Computed properties of WSeBr2I2 (P1)

This crystal was modelled from WOBr2I2 (C2/m; itself a constructed crystal) by rearranging the Br and I atoms into a pattern of space group P1, then replacing O by Se.

rev-vdW-DF2: plane-wave DFT (VASP), gave the structure
HSE06: hybrid DFT (VASP), at the rev-vdW-DF2 geometry
MS-B86bl: meta-GGA DFT (VASP), at the rev-vdW-DF2 geometry

Computing times, on virtual CPUs of a shared Intel Xeon server
Method | k-points | One run
rev-vdW-DF2 (VASP) | 4×4×3 | 2.9 min on 8 CPUs
MS-B86bl (VASP) | 4×4×3 | 4.2 min on 4 CPUs
r2SCAN+rVV10 (VASP) | 4×4×3 | 3.2 min on 16 CPUs
M05-2X (VASP) | 2×2×2 | 4.7 min on 16 CPUs
HSE06 (VASP) | 3×3×2 | 11 min on 16 CPUs
One run is the wall time to compute the 12-atom cell from scratch, at fixed geometry with those k-points, plus any analysis of its bands, orbitals and charges, which differs between methods. Semilocal runs correct the energies, forces and stresses of HSE06 (VASP) for a coarse k-mesh, and a single run's time leaves them out.

An atom moved by 2.0 Å as the cell relaxed, so its bonds may not be those that it was built with. The cell's proportions changed by 110% as it relaxed. Spin-orbit coupling is left out of the properties listed below, though the crystal holds I and W. The formation energy's elemental references include the Br2 molecule and the I2 molecule. MS-B86bl is a meta-GGA “made simple”, meant for molecules on metals. MS-B86bl typically makes a semiconductor's gap 0.8 eV too narrow. The HSE06 k-mesh is coarse, which can put its gap about 0.05 eV off.

The crystal is triclinic (P1). Its primitive cell in extended XYZ format, in Å:
12
Lattice="6.4446 -2.1995 1.9562 1.7679 1.2172 6.218 -0.4275 -9.9721 2.0085" pbc="T T T"
Se 6.614 -4.582 3.68
Se 7.49 -8.79 8.503
Br 3.741 -8.302 8.477
Br 1.417 -5.665 2.817
Br 5.613 -10.815 5.875
Br 3.386 -3.746 5.68
I 3.961 -2.808 1.737
I 6.365 -5.303 7.378
I 4.309 -7.472 4.72
I 2.359 -0.299 4.121
W 1.331 -8.366 7.904
W -0.089 -4.562 1.209

Band gap (eV): rev-vdW-DF2 gives 0.66, HSE06 gives 1.33, MS-B86bl gives 0.77
Formation energy (eV/atom): rev-vdW-DF2 gives −0.517
Volume per atom (Å³): rev-vdW-DF2 gives 32.96

In rev-vdW-DF2 the gap is nearly direct; the valence edge is mainly I p; the conduction edge is mainly W d. M05-2X typically makes a semiconductor's gap 2.1 eV too wide. The hybrid M05-2X in the program VASP disagrees on the band gap, giving 3.92 eV.